Relaxed structures: AlGeTe3

One point defect at a time was put into a sheet of AlGeTe3: Al vacancy; Te vacancy; Ge vacancy. The perfect cell has 40 atoms. Its lattice was held, and the atoms relaxed.

A sheet of AlGeTe3, relaxed in r2SCAN:
40
Lattice="13.9228 0 0 -6.9614 12.0575 0 0 0 16.6082" pbc="T T F"
Te 2.522 0 6.538
Te 9.483 0 6.538
Te -1.261 2.184 6.538
Te 5.7 2.184 6.538
Te 2.22 3.845 6.538
Te 9.181 3.845 6.538
Te -0.959 6.029 6.538
Te 6.003 6.029 6.538
Te -4.742 8.213 6.538
Te 2.22 8.213 6.538
Te -1.261 9.873 6.538
Te 5.7 9.873 6.538
Ge 0 0 7.11
Ge 6.961 0 7.11
Ge -3.481 6.029 7.11
Ge 3.481 6.029 7.11
Al 3.481 2.01 8.304
Al 10.442 2.01 8.304
Al 0 4.019 8.304
Al 6.961 4.019 8.304
Al 0 8.038 8.304
Al 6.961 8.038 8.304
Al -3.481 10.048 8.304
Al 3.481 10.048 8.304
Ge 0 0 9.498
Ge 6.961 0 9.498
Ge -3.481 6.029 9.498
Ge 3.481 6.029 9.498
Te 4.439 0 10.07
Te 11.401 0 10.07
Te 1.261 2.184 10.07
Te 8.222 2.184 10.07
Te -2.22 3.845 10.07
Te 4.742 3.845 10.07
Te 0.959 6.029 10.07
Te 7.92 6.029 10.07
Te -2.22 8.213 10.07
Te 4.742 8.213 10.07
Te -5.7 9.873 10.07
Te 1.261 9.873 10.07

A sheet of AlGeTe3, relaxed in PBEsol:
40
Lattice="13.7754 0 0 -6.8877 11.9299 0 0 0 16.6082" pbc="T T F"
Te 2.523 0 6.539
Te 9.41 0 6.539
Te -1.261 2.185 6.539
Te 5.626 2.185 6.539
Te 2.182 3.78 6.539
Te 9.07 3.78 6.539
Te -0.921 5.965 6.539
Te 5.967 5.965 6.539
Te -4.705 8.15 6.539
Te 2.182 8.15 6.539
Te -1.261 9.745 6.539
Te 5.626 9.745 6.539
Ge 0 0 7.106
Ge 6.888 0 7.106
Ge -3.444 5.965 7.106
Ge 3.444 5.965 7.106
Al 3.444 1.988 8.304
Al 10.332 1.988 8.304
Al 0 3.977 8.304
Al 6.888 3.977 8.304
Al 0 7.953 8.304
Al 6.888 7.953 8.304
Al -3.444 9.942 8.304
Al 3.444 9.942 8.304
Ge 0 0 9.502
Ge 6.888 0 9.502
Ge -3.444 5.965 9.502
Ge 3.444 5.965 9.502
Te 4.365 0 10.069
Te 11.253 0 10.069
Te 1.261 2.185 10.069
Te 8.149 2.185 10.069
Te -2.182 3.78 10.069
Te 4.705 3.78 10.069
Te 0.921 5.965 10.069
Te 7.809 5.965 10.069
Te -2.182 8.15 10.069
Te 4.705 8.15 10.069
Te -5.626 9.745 10.069
Te 1.261 9.745 10.069

A neutral Al vacancy in a sheet of AlGeTe3, 40-atom cell, spin-polarized, relaxed in r2SCAN:
39
Lattice="13.9228 0 0 -6.9614 12.0575 0 0 0 16.6082" pbc="T T F"
Te 5.766 2.237 6.419
Te 2.14 3.875 6.419
Te -4.426 11.974 6.419
Te -1.239 2.183 6.528
Te 9.179 3.828 6.536
Te -0.944 6.035 6.536
Te 5.991 6.01 6.528
Te 9.168 8.223 6.536
Te -1.271 9.893 6.528
Te 2.23 8.202 6.551
Te 5.705 9.888 6.551
Te 2.507 12.054 6.551
Ge 0.055 0.012 7.103
Ge 6.924 0.042 7.103
Ge -3.481 6.029 7.108
Ge 3.463 5.975 7.103
Al 10.442 1.999 8.304
Al 0.078 3.974 8.304
Al 6.884 3.974 8.304
Al 0.009 8.044 8.304
Al 6.952 8.044 8.304
Al 3.481 10.048 8.304
Al -3.481 10.137 8.304
Ge 0.038 0.042 9.505
Ge 6.906 0.012 9.505
Ge -3.481 6.029 9.501
Ge 3.498 5.975 9.505
Te 8.201 2.183 10.08
Te 11.705 3.828 10.072
Te 0.97 6.01 10.08
Te 7.905 6.035 10.072
Te -2.207 8.223 10.072
Te 4.731 8.202 10.057
Te -5.69 9.893 10.08
Te 1.257 9.888 10.057
Te 4.454 12.054 10.057
Te 1.195 2.237 10.19
Te 4.821 3.875 10.19
Te -2.535 11.974 10.19

A neutral Al vacancy in a sheet of AlGeTe3, 40-atom cell, spin-polarized, relaxed in PBEsol (doubtful):
39
Lattice="13.7754 0 0 -6.8877 11.9299 0 0 0 16.6082" pbc="T T F"
Te -1.237 2.18 6.525
Te 5.624 2.225 6.464
Te 2.149 3.758 6.464
Te 9.049 3.763 6.542
Te 5.95 5.947 6.525
Te -0.895 5.956 6.542
Te 2.189 8.145 6.544
Te -4.71 8.177 6.542
Te -1.269 9.768 6.525
Te 5.627 9.753 6.544
Te -4.329 11.912 6.464
Te 2.515 11.927 6.544
Ge 0.062 0.006 7.098
Ge 6.852 0.051 7.098
Ge 3.418 5.908 7.098
Ge -3.444 5.965 7.102
Al 10.332 1.982 8.304
Al 0.089 3.925 8.304
Al 6.799 3.925 8.304
Al 0.005 7.956 8.304
Al 6.883 7.956 8.304
Al 3.444 9.942 8.304
Al -3.444 10.044 8.304
Ge 6.826 0.006 9.51
Ge 0.036 0.051 9.51
Ge 3.47 5.908 9.51
Ge -3.444 5.965 9.506
Te 1.264 2.225 10.145
Te 8.125 2.18 10.083
Te -2.162 3.763 10.067
Te 4.739 3.758 10.145
Te 0.937 5.947 10.083
Te 7.783 5.956 10.067
Te 4.699 8.145 10.064
Te -2.178 8.177 10.067
Te -5.619 9.768 10.083
Te 1.261 9.753 10.064
Te -2.559 11.912 10.145
Te 4.372 11.927 10.064

A neutral Te vacancy in a sheet of AlGeTe3, 40-atom cell, relaxed in r2SCAN:
39
Lattice="13.9228 0 0 -6.9614 12.0575 0 0 0 16.6082" pbc="T T F"
Te 5.834 2.179 6.368
Te -1.03 6.142 6.368
Te 9.205 3.816 6.513
Te 5.985 6.032 6.537
Te 2.231 8.199 6.537
Te 9.135 8.205 6.52
Te -1.298 9.88 6.513
Te 2.538 12.014 6.52
Te 12.691 2.112 6.604
Te 2.179 3.774 6.574
Te -4.516 12.047 6.604
Te 5.768 9.991 6.663
Ge 3.462 5.996 7.089
Ge 10.394 6.028 7.077
Ge 0.023 12.016 7.077
Ge 0.031 0.054 7.642
Al 3.762 1.967 8.037
Al -0.177 4.241 8.037
Al 10.476 1.931 8.32
Al 6.993 4.021 8.266
Al -0.015 8.067 8.266
Al 6.93 8.087 8.342
Al -3.566 10.038 8.32
Al 3.538 10.045 8.342
Ge 3.452 5.979 9.473
Ge 10.447 6.016 9.47
Ge -0.013 12.055 9.47
Te 4.398 0.033 10.002
Te 8.212 2.184 10.023
Te -2.171 3.825 10.002
Te 4.672 3.755 9.996
Te 0.916 5.924 9.996
Te 7.917 5.994 10.048
Te -2.215 8.204 10.023
Te 1.233 9.853 10.048
Ge 0.172 0.297 10.08
Te 4.701 8.142 10.123
Te 8.164 9.859 10.085
Te 4.456 12 10.085

A neutral Te vacancy in a sheet of AlGeTe3, 40-atom cell, relaxed in PBEsol:
39
Lattice="13.7754 0 0 -6.8877 11.9299 0 0 0 16.6082" pbc="T T F"
Te 5.766 2.189 6.378
Te -0.987 6.088 6.378
Te 9.094 3.748 6.523
Te 5.94 5.965 6.542
Te 2.196 8.127 6.542
Te 9.021 8.131 6.517
Te -1.301 9.75 6.523
Te 2.53 11.878 6.517
Te 12.536 2.099 6.574
Te 2.132 3.692 6.607
Te 5.7 9.872 6.643
Te -4.45 11.906 6.574
Ge 3.417 5.919 7.099
Ge 10.29 5.958 7.078
Ge 0.015 11.89 7.078
Ge 0.031 0.053 7.633
Al 3.714 1.929 8.058
Al -0.187 4.181 8.058
Al 10.363 1.908 8.303
Al 6.911 3.98 8.276
Al -0.008 7.975 8.276
Al 6.851 7.998 8.327
Al -3.529 9.929 8.303
Al 3.501 9.932 8.327
Ge 6.877 0.003 9.479
Ge 3.417 5.919 9.492
Ge -3.435 5.957 9.479
Te 4.32 0.02 10.005
Te 8.148 2.186 10.023
Te 4.65 3.697 10.003
Te -2.142 3.751 10.005
Te 0.877 5.876 10.003
Te 7.807 5.95 10.048
Te -2.181 8.149 10.023
Te 1.249 9.736 10.048
Ge 0.196 0.339 10.067
Te 4.67 8.088 10.12
Te 8.078 9.767 10.066
Te 4.42 11.879 10.066

A neutral Ge vacancy in a sheet of AlGeTe3, 40-atom cell, spin-polarized, relaxed in r2SCAN:
39
Lattice="13.9228 0 0 -6.9614 12.0575 0 0 0 16.6082" pbc="T T F"
Te 9.478 0 6.452
Te 5.665 2.173 6.509
Te 2.222 3.849 6.452
Te 9.209 3.819 6.509
Te -0.95 5.992 6.509
Te 6.011 6.065 6.509
Te -4.739 8.208 6.452
Te 2.247 8.238 6.509
Te -1.297 9.884 6.509
Te 2.323 0 6.652
Te -1.161 2.012 6.652
Te 5.8 10.046 6.652
Ge 6.965 0 7.076
Ge -3.482 6.031 7.076
Ge 3.479 6.026 7.076
Ge 0 0 8.273
Al 3.416 1.972 8.273
Al 10.506 1.972 8.273
Al 0 3.945 8.273
Al 6.961 4.019 8.273
Al 0 8.038 8.273
Al 6.961 8.113 8.273
Al -3.545 10.085 8.273
Al 3.545 10.085 8.273
Ge 6.958 0 9.469
Ge -3.479 6.026 9.469
Ge 3.482 6.032 9.469
Te 11.601 0 9.893
Te 1.161 2.011 9.893
Te -5.801 10.047 9.893
Te 8.258 2.173 10.037
Te 4.714 3.819 10.037
Te 0.95 5.992 10.037
Te 7.912 6.065 10.037
Te -2.247 8.238 10.037
Te 1.297 9.884 10.037
Te 4.444 0 10.094
Te -2.222 3.849 10.094
Te 4.739 8.208 10.094

A neutral Ge vacancy in a sheet of AlGeTe3, 40-atom cell, spin-polarized, relaxed in PBEsol:
39
Lattice="13.7754 0 0 -6.8877 11.9299 0 0 0 16.6082" pbc="T T F"
Te 9.417 0 6.455
Te 5.585 2.173 6.515
Te 9.101 3.75 6.515
Te 2.179 3.775 6.455
Te -0.91 5.923 6.515
Te 5.977 6.007 6.515
Te -4.708 8.155 6.455
Te 2.213 8.18 6.515
Te -1.303 9.757 6.515
Te 2.286 0 6.638
Te -1.143 1.98 6.638
Te 5.744 9.95 6.638
Ge 6.894 0 7.072
Ge -3.447 5.971 7.072
Ge 3.441 5.959 7.072
Ge 0 0 8.273
Al 3.374 1.948 8.273
Al 10.402 1.948 8.273
Al 0 3.896 8.273
Al 6.888 3.977 8.273
Al 0 7.953 8.273
Al 6.888 8.034 8.273
Al -3.514 9.982 8.273
Al 3.514 9.982 8.273
Ge 6.881 0 9.473
Ge -3.44 5.959 9.473
Ge 3.447 5.971 9.473
Te 11.49 0 9.907
Te 1.143 1.979 9.907
Te -5.745 9.95 9.907
Te 8.191 2.173 10.03
Te 4.674 3.75 10.03
Te 0.911 5.923 10.03
Te 7.798 6.007 10.03
Te -2.213 8.18 10.03
Te 1.303 9.757 10.03
Te 4.359 0 10.09
Te -2.179 3.775 10.09
Te 4.708 8.155 10.09
